Relaxed surfaces of Ac2AlGaO6 (P4/mmm)

Miller indices refer to the conventional cell with roughly a = 3.9 Å, c = 7.8 Å. A slab's termination, or an adsorbate's site, needn't be the most stable one. Unless it was free, the lattice is the bulk crystal's, which may come from another functional.

A (212) slab (14 Ac, 7 Al, 7 Ga and 42 O atoms), relaxed in r2SCAN with the first 26 atoms held:
70
Lattice="8.7276 0 0 1.7455 8.5527 0 0 0 26.9773" pbc="T T F"
Ac 0.873 0.729 11.876
Al 3.491 2.85 11.884
O 7.855 2.85 11.884
Ac 6.109 4.971 11.892
O 4.364 7.126 11.884
Ga 8.728 7.126 11.884
O 3.491 1.119 12.658
O 1.746 3.206 12.68
O 8.728 5.293 12.703
O 6.982 7.483 12.68
Ac 6.109 1.442 13.469
O 4.364 3.562 13.477
Al 8.728 3.562 13.477
Ac 2.618 5.683 13.485
Ga 5.237 7.839 13.477
O 9.6 7.839 13.477
O 8.728 1.832 14.251
O 6.982 3.919 14.274
O 5.237 6.006 14.297
O 3.491 8.195 14.274
Ac 2.618 2.154 15.063
O 0.873 4.275 15.071
Al 5.237 4.275 15.071
Ac 7.855 6.396 15.079
Ga 1.746 8.551 15.071
O 6.109 8.551 15.071
O 7.933 6.434 7.576
O 2.593 2.173 7.719
Ac 4.242 3.494 8.679
Ac 9.504 7.805 8.661
O 2.428 5.509 8.806
Ga 6.948 5.618 8.782
O 5.972 1.255 8.863
Al 1.69 1.422 8.943
O 5.268 6.042 9.426
O 3.498 8.272 9.407
O 8.764 1.801 9.469
O 6.982 3.898 9.476
Ga 3.465 6.4 10.135
Al 6.959 2.115 10.187
Ac 4.39 0.013 10.313
O 2.627 2.15 10.338
Ac 0.881 4.296 10.332
O 7.89 6.445 10.271
O 7.023 0.4 11.089
O 5.226 2.512 11.09
O 3.512 4.569 11.109
O 1.746 6.804 11.074
O 6.979 0.314 15.868
O 5.222 2.556 15.856
O 3.501 4.605 15.854
O 1.71 6.726 15.876
Ac 7.844 2.832 16.623
O 6.098 4.978 16.616
Ac 4.335 7.115 16.642
O 0.837 0.683 16.683
Ga 5.262 0.727 16.819
Al 1.766 5.01 16.767
O 3.465 1.092 17.532
O 1.738 3.225 17.474
O 8.692 5.329 17.488
O 6.969 7.405 17.545
Al 7.036 5.703 18.013
O 6.336 1.574 18.148
O 2.785 5.83 18.09
Ga 1.781 1.506 18.173
Ac 4.459 3.66 18.273
Ac 9.674 7.9 18.293
O 6.131 4.952 19.234
O 0.799 0.687 19.379

A (114) slab (14 Ac, 7 Al, 7 Ga and 42 O atoms), relaxed in r2SCAN:
70
Lattice="5.5199 0 0 0 13.5217 0 0 0 26.9555" pbc="T T F"
O 2.842 1.233 7.579
O 2.875 7.825 7.719
Ac 2.778 9.954 8.622
Ac 2.903 3.296 8.694
O 0.196 9.851 8.763
Ga 2.837 13.494 8.798
O 5.514 3.169 8.914
Al 2.833 6.653 8.953
O 1.49 5.596 9.429
O 4.158 12.371 9.42
O 4.202 5.647 9.468
O 1.432 12.494 9.451
Ga 0.078 11.229 10.094
Al 0.084 4.484 10.199
Ac 0.089 1.152 10.346
O 2.877 1.221 10.32
Ac 0.063 7.878 10.321
O 2.788 7.851 10.315
O 4.22 10.114 11.035
O 1.481 3.39 11.129
O 1.501 10.191 11.071
O 4.183 3.429 11.168
O 0.099 5.634 11.793
Al 2.845 2.266 11.904
Ac 2.833 5.55 11.928
Ga 2.833 9.047 11.887
O 0.055 12.407 11.918
Ac 2.838 12.37 11.88
O 1.458 1.116 12.658
O 4.224 1.127 12.665
O 1.433 7.929 12.696
O 4.216 7.905 12.691
Al 0.07 0.002 13.478
Ac 0.077 3.342 13.492
O 2.838 3.312 13.477
Ga 0.077 6.763 13.478
Ac 0.077 10.183 13.463
O 2.838 10.213 13.478
O 1.433 5.596 14.26
O 4.216 5.62 14.265
O 1.458 12.409 14.298
O 4.224 12.398 14.29
O 0.055 1.118 15.038
Ac 2.833 7.975 15.027
Ac 2.838 1.155 15.076
Ga 2.833 4.478 15.069
Al 2.845 11.259 15.052
O 0.099 7.891 15.163
O 1.481 10.135 15.826
O 4.183 10.096 15.787
O 1.501 3.334 15.885
O 4.22 3.411 15.921
Ac 0.063 5.647 16.634
O 2.788 5.674 16.641
O 2.877 12.305 16.635
Ac 0.089 12.373 16.609
Al 0.084 9.041 16.756
Ga 0.078 2.296 16.861
O 1.432 1.031 17.505
O 4.158 1.154 17.536
O 1.49 7.93 17.526
O 4.202 7.878 17.488
Al 2.833 6.872 18.003
O 5.514 10.356 18.042
Ga 2.837 0.031 18.158
O 0.196 3.674 18.192
Ac 2.778 3.571 18.333
Ac 2.903 10.229 18.261
O 2.875 5.7 19.236
O 2.842 12.292 19.377

A (116) slab (18 Ac, 9 Al, 9 Ga and 54 O atoms), relaxed in r2SCAN:
90
Lattice="5.5199 0 0 0 18.3079 0 0 0 26.3932" pbc="T T F"
O 2.833 0.537 7.655
O 0.091 9.545 7.728
O 2.716 4.709 8.063
Ac 0.128 4.898 8.144
Ga 2.828 17.36 8.604
Al 0.053 8.161 8.712
O 1.4 7.027 9.008
O 4.249 6.992 8.96
Ac 0.021 11.526 8.985
Ac 2.839 2.425 9.105
O 0.078 2.595 9.117
O 2.89 11.342 9.06
O 1.391 16.367 9.178
O 4.269 16.372 9.172
Al 2.831 5.807 9.584
Ga 0.065 15.093 9.711
O 1.352 13.707 10.135
O 4.27 13.738 10.165
Ac 0.068 0.022 10.349
O 1.393 4.636 10.346
O 4.235 4.618 10.302
O 0.016 9.053 10.288
Ac 2.805 9.169 10.279
O 2.827 0.052 10.356
Ga 2.817 12.507 10.571
Al 0.065 3.303 10.891
O 2.837 6.7 11.317
O 1.426 11.214 11.357
O 4.206 11.239 11.403
Ac 2.826 15.768 11.4
O 1.453 2.093 11.458
O 4.199 2.094 11.462
Ac 0.055 6.588 11.501
O 0.069 15.82 11.51
Ga 0.05 10.018 12.024
Al 2.821 0.813 12.071
Ac 0.059 13.305 12.513
O 0.061 4.106 12.603
Ac 2.819 4.094 12.627
O 1.445 8.758 12.63
O 4.179 8.769 12.646
O 2.807 13.368 12.583
O 1.43 17.889 12.593
O 4.217 17.892 12.6
Ga 2.819 7.491 13.197
Al 0.067 16.645 13.197
O 4.179 6.213 13.748
O 2.807 1.614 13.811
O 1.445 6.224 13.763
O 0.061 10.876 13.79
Ac 2.819 10.887 13.766
O 1.43 15.401 13.8
O 4.217 15.398 13.793
Ac 0.059 1.677 13.88
Al 2.821 14.169 14.322
Ga 0.05 4.964 14.369
Ac 0.055 8.394 14.892
O 1.453 12.889 14.936
O 4.199 12.888 14.931
O 0.069 17.47 14.883
O 4.206 3.743 14.99
O 1.426 3.768 15.036
Ac 2.826 17.522 14.993
O 2.837 8.282 15.076
Al 0.065 11.679 15.502
Ga 2.817 2.475 15.822
O 1.393 10.346 16.047
O 2.827 14.93 16.037
Ac 0.068 14.96 16.044
Ac 2.805 5.813 16.114
O 0.016 5.929 16.105
O 4.235 10.363 16.091
O 4.27 1.244 16.229
O 1.352 1.274 16.258
Ga 0.065 18.197 16.682
Al 2.831 9.175 16.809
O 1.391 16.923 17.216
O 4.269 16.918 17.221
O 2.89 3.64 17.333
O 0.078 12.387 17.276
Ac 2.839 12.557 17.289
Ac 0.021 3.456 17.408
O 1.4 7.955 17.385
O 4.249 7.99 17.433
Al 0.053 6.821 17.681
Ga 2.828 15.93 17.789
Ac 0.128 10.084 18.249
O 2.716 10.272 18.33
O 0.091 5.437 18.665
O 2.833 14.445 18.738

A (110) slab (8 Ac, 4 Al, 4 Ga and 24 O atoms), relaxed in r2SCAN with the first 16 atoms held:
40
Lattice="5.5199 0 0 0 7.8077 0 0 0 26.8397" pbc="T T F"
Al 0 0 12.04
O 0 1.896 12.04
Ac 2.76 1.933 12.04
Ga 0 3.904 12.04
O 0 5.912 12.04
Ac 2.76 5.875 12.04
O 1.38 0 13.42
O 4.14 0 13.42
O 1.38 3.904 13.42
O 4.14 3.904 13.42
Al 2.76 0 14.8
Ac 0 1.933 14.8
O 2.76 1.896 14.8
Ga 2.76 3.904 14.8
Ac 0 5.875 14.8
O 2.76 5.912 14.8
O 4.406 3.904 8.144
O 1.035 0 8.252
Ac 5.47 1.933 9.204
Ac 5.47 5.875 9.204
O 2.772 1.853 9.274
Ga 2.949 3.904 9.282
O 2.772 5.954 9.274
Al 2.464 0 9.382
O 1.293 3.904 10.351
O 4.186 0 10.522
O 4.026 3.904 10.843
O 1.439 0 10.857
O 4.199 0 15.983
O 1.266 3.904 15.996
O 1.426 0 16.317
O 4.053 3.904 16.489
Al 5.224 0 17.457
O 0.012 1.853 17.565
Ac 2.71 1.933 17.636
Ga 0.189 3.904 17.558
Ac 2.71 5.875 17.636
O 0.012 5.954 17.565
O 3.795 0 18.587
O 1.646 3.904 18.696

A (201) slab (24 Ac, 12 Al, 12 Ga and 72 O atoms), relaxed in r2SCAN with the first 44 atoms held:
120
Lattice="7.8062 0 0 0 16.0959 0 0 0 27.1688" pbc="T T F"
Ac 1.952 4.28 11.687
Ac 5.855 4.28 11.687
O 0 12.363 11.696
O 3.903 12.363 11.696
O 0 6.155 12.155
O 3.903 6.155 12.155
Al 0 14.203 12.155
O 1.952 14.203 12.155
Al 3.903 14.203 12.155
O 5.855 14.203 12.155
Ac 1.952 8.03 12.624
Ac 5.855 8.03 12.624
O 0 16.042 12.615
O 3.903 16.042 12.615
Ga 0 1.894 13.102
O 1.952 1.894 13.102
Ga 3.903 1.894 13.102
O 5.855 1.894 13.102
O 0 9.942 13.102
O 3.903 9.942 13.102
O 0 3.842 13.589
O 3.903 3.842 13.589
Ac 1.952 11.855 13.58
Ac 5.855 11.855 13.58
Al 0 5.682 14.049
O 1.952 5.682 14.049
Al 3.903 5.682 14.049
O 5.855 5.682 14.049
O 0 13.73 14.049
O 3.903 13.73 14.049
O 0 7.521 14.508
O 3.903 7.521 14.508
Ac 1.952 15.605 14.517
Ac 5.855 15.605 14.517
O 0 1.421 14.995
O 3.903 1.421 14.995
Ga 0 9.469 14.995
O 1.952 9.469 14.995
Ga 3.903 9.469 14.995
O 5.855 9.469 14.995
Ac 1.952 3.333 15.473
Ac 5.855 3.333 15.473
O 0 11.417 15.482
O 3.903 11.417 15.482
O 3.103 14.119 7.866
O 0.094 13.573 8.107
Ac 1.928 5.403 8.159
O 0.209 7.244 8.439
O 3.682 7.231 8.428
O 5.789 15.157 8.565
Al 7.532 15.199 8.59
Al 4.058 15.312 8.593
O 0.153 0.819 8.848
O 3.745 0.923 8.931
O 1.92 3.062 9.028
Ac 5.862 8.805 8.974
Ac 1.956 8.994 9.033
O 7.731 10.74 9.22
O 3.978 10.832 9.19
Ga 7.792 2.728 9.325
Ga 3.926 2.777 9.351
O 5.87 2.764 9.405
Ac 1.982 12.856 9.472
O 3.807 4.742 9.744
Ac 5.982 12.702 9.668
O 0.087 4.762 9.773
Al 3.943 6.602 10.242
O 1.959 6.607 10.344
Al 7.759 6.596 10.256
O 5.848 6.68 10.307
O 3.854 14.725 10.329
O 0.041 14.769 10.353
O 3.916 8.469 10.745
Ac 1.937 0.458 10.794
Ac 5.845 0.487 10.807
O 7.799 8.444 10.774
O 0.074 2.362 11.201
O 3.836 2.405 11.224
Ga 0.004 10.444 11.18
O 1.956 10.367 11.166
O 5.859 10.378 11.175
Ga 3.916 10.487 11.162
O 7.757 5.141 15.877
O 3.956 5.211 15.903
O 1.949 13.316 15.943
Al 3.892 13.263 15.932
Al 0.009 13.21 15.952
O 5.852 13.265 15.956
O 3.924 15.136 16.346
Ac 1.978 7.12 16.425
Ac 5.836 7.074 16.447
O 7.783 15.081 16.41
O 5.86 1.01 16.831
O 3.915 8.919 16.84
O 1.935 0.807 16.866
O 7.8 9.069 16.924
Ga 0.039 0.969 16.982
Ga 3.846 0.978 16.954
O 3.944 2.898 17.447
Ac 5.77 10.836 17.445
O 7.729 2.927 17.497
Ac 2.038 10.891 17.472
Al 0.113 4.758 17.644
O 1.984 4.754 17.636
Al 3.859 4.82 17.687
O 3.837 12.948 17.822
O 5.766 4.595 17.94
O 0.054 12.793 17.896
Ac 5.854 14.643 18.128
Ac 1.965 14.743 18.145
O 7.787 6.456 18.15
O 3.894 6.644 18.241
Ga 0.002 8.207 18.686
O 4.142 0.291 18.791
O 7.529 0.32 18.816
Ga 3.893 8.483 18.768
O 1.779 8.646 18.848
O 6.031 8.642 18.854
Ac 5.816 2.239 18.992
O 3.91 10.305 19.035

A (210) slab (12 Ac, 6 Al, 6 Ga and 36 O atoms), relaxed in r2SCAN with the first 24 atoms held:
60
Lattice="7.8077 0 0 0 8.7276 0 0 0 26.2732" pbc="T T F"
Ac 1.933 0.873 11.391
Ac 5.875 0.873 11.391
O 0 5.237 11.391
O 3.904 5.237 11.391
Al 0 3.491 12.264
O 1.896 3.491 12.264
Ga 3.904 3.491 12.264
O 5.912 3.491 12.264
O 0 7.855 12.264
O 3.904 7.855 12.264
O 0 1.746 13.137
O 3.904 1.746 13.137
Ac 1.933 6.109 13.137
Ac 5.875 6.109 13.137
Al 0 0 14.009
O 1.896 0 14.009
Ga 3.904 0 14.009
O 5.912 0 14.009
O 0 4.364 14.009
O 3.904 4.364 14.009
Ac 1.933 2.618 14.882
Ac 5.875 2.618 14.882
O 0 6.982 14.882
O 3.904 6.982 14.882
O 2.889 1.266 7.485
Ac 2.038 7.823 8.024
O 0.233 3.445 8.16
O 3.77 5.984 8.75
Ga 4.075 1.562 8.761
O 5.845 1.962 8.855
Al 7.599 1.982 8.94
O 0.111 6.223 8.869
O 0.424 0.375 9.286
Ac 6.013 4.731 9.292
Ac 1.91 4.432 9.628
O 3.799 8.702 9.723
O 3.645 2.64 10.295
Ga 3.967 6.952 10.477
O 0.032 2.569 10.635
Al 0.02 6.911 10.566
O 5.961 7.035 10.578
O 1.881 7.051 10.565
O 3.949 0.971 15.681
O 5.899 5.134 15.718
O 1.939 5.245 15.703
Al 0.039 5.284 15.748
O 7.698 0.882 15.802
Ga 3.89 5.205 15.807
O 7.803 3.548 16.551
Ac 5.794 7.868 16.679
O 4.129 3.318 16.888
Ac 2.073 7.556 16.882
Al 0.106 1.924 17.265
O 1.78 1.55 17.53
Ga 3.659 1.615 17.478
O 4.117 6.056 17.491
O 7.636 6.214 17.451
O 6.442 1.93 18.148
O 3.991 0.003 18.183
Ac 5.963 4.409 18.154

A (101) slab (12 Ac, 6 Al, 6 Ga and 36 O atoms), relaxed in r2SCAN with the first 24 atoms held:
60
Lattice="7.8062 0 0 0 8.729 0 0 0 26.3071" pbc="T T F"
O 0 3.543 11.425
O 3.903 3.543 11.425
Ac 1.952 7.84 11.391
Ac 5.855 7.84 11.391
O 0 0.874 12.273
O 3.903 0.874 12.273
Al 0 5.238 12.273
O 1.952 5.238 12.273
Al 3.903 5.238 12.273
O 5.855 5.238 12.273
O 0 6.934 13.12
O 3.903 6.934 13.12
Ac 1.952 2.637 13.154
Ac 5.855 2.637 13.154
Ga 0 0.001 14.018
O 1.952 0.001 14.018
Ga 3.903 0.001 14.018
O 5.855 0.001 14.018
O 0 4.366 14.018
O 3.903 4.366 14.018
O 0 1.797 14.916
O 3.903 1.797 14.916
Ac 1.952 6.095 14.882
Ac 5.855 6.095 14.882
O 2.79 7.225 7.832
Ac 2.079 0.823 8.06
O 0.144 5.294 8.166
O 0.176 2.546 8.786
O 3.753 2.755 8.754
O 5.78 6.811 8.847
Al 7.544 6.772 8.94
Al 4.071 7.14 8.953
Ac 6.005 4.026 9.34
O 0.35 8.395 9.302
Ac 1.905 4.336 9.587
O 3.866 0.001 9.714
O 3.746 6.107 10.412
O 1.953 1.649 10.543
Ga 0.019 1.766 10.503
Ga 3.953 1.804 10.494
O 5.904 1.729 10.57
O 0.023 6.173 10.63
O 1.99 3.511 15.701
O 5.828 3.573 15.714
O 3.96 7.761 15.682
Al 0.058 3.458 15.764
Al 3.889 3.508 15.763
O 7.632 7.867 15.868
Ac 5.796 0.888 16.642
O 7.757 5.138 16.553
O 4.098 5.382 16.813
Ac 2.093 1.19 16.923
O 4.056 2.706 17.426
Ga 0.093 6.787 17.419
O 7.635 2.519 17.461
Ga 3.719 7.101 17.473
O 1.838 7.225 17.571
Ac 5.899 4.246 18.155
O 4.048 8.724 18.172
O 6.338 6.685 18.29

A (102) slab (8 Ac, 4 Al, 4 Ga and 24 O atoms), relaxed in r2SCAN with the first 16 atoms held:
40
Lattice="3.9031 0 0 0 11.0407 0 0 0 26.8803" pbc="T T F"
Al 0 2.762 12.04
O 1.952 2.762 12.04
Ac 1.952 5.508 12.027
Ga 0 8.282 12.04
O 1.952 8.282 12.04
Ac 1.952 0.015 12.054
O 0 1.382 13.42
O 0 4.103 13.381
O 0 6.902 13.42
O 0 9.702 13.46
Al 0 0.002 14.8
O 1.952 0.002 14.8
Ac 1.952 2.749 14.787
Ga 0 5.522 14.8
O 1.952 5.522 14.8
Ac 1.952 8.296 14.814
O 0 1.723 8.187
O 0 7.097 8.252
Ac 1.952 2.737 9.218
Ac 1.952 8.216 9.178
O 1.952 10.889 9.182
Ga 0 0.195 9.288
O 1.952 5.4 9.278
Al 0 5.69 9.388
O 0 4.105 10.519
O 0 9.619 10.494
O 0 1.35 10.823
O 0 6.785 10.809
O 0 4.057 16.038
O 0 9.607 16.015
O 0 1.315 16.273
O 0 6.899 16.395
Al 0 8.499 17.444
O 1.952 8.219 17.543
Ga 0 2.928 17.564
Ac 1.952 5.509 17.639
Ac 1.952 10.985 17.647
O 1.952 2.58 17.669
O 0 9.888 18.592
O 0 4.469 18.654
